Relaxed surfaces of ScInS3 (Cmc21)

Miller indices refer to the conventional cell with roughly a = 3.9 Å, b = 20.3 Å, c = 6.4 Å. A slab's termination, or an adsorbate's site, needn't be the most stable one. Unless it was free, the lattice is the bulk crystal's, which may come from another functional.

A (010) slab (4 In, 12 S and 4 Sc atoms), relaxed in r2SCAN+rVV10:
20
Lattice="3.8698 0 0 0 6.3318 0 0 0 31.6199" pbc="T T F"
S 0 4.81 7.468
S 1.935 2.016 8.323
In 1.935 5.948 8.469
Sc 0 3.161 9.511
S 1.935 4.613 10.635
S 0 1.466 11.495
Sc 1.935 6.331 12.588
In 0 2.781 13.69
S 0 5.183 13.776
S 1.935 1.615 14.654
S 1.935 4.781 16.966
S 0 2.017 17.844
In 0 5.947 17.93
Sc 1.935 3.165 19.032
S 0 4.632 20.125
S 1.935 1.447 20.985
Sc 0 6.327 22.109
In 1.935 2.782 23.151
S 1.935 5.182 23.297
S 0 1.645 24.152
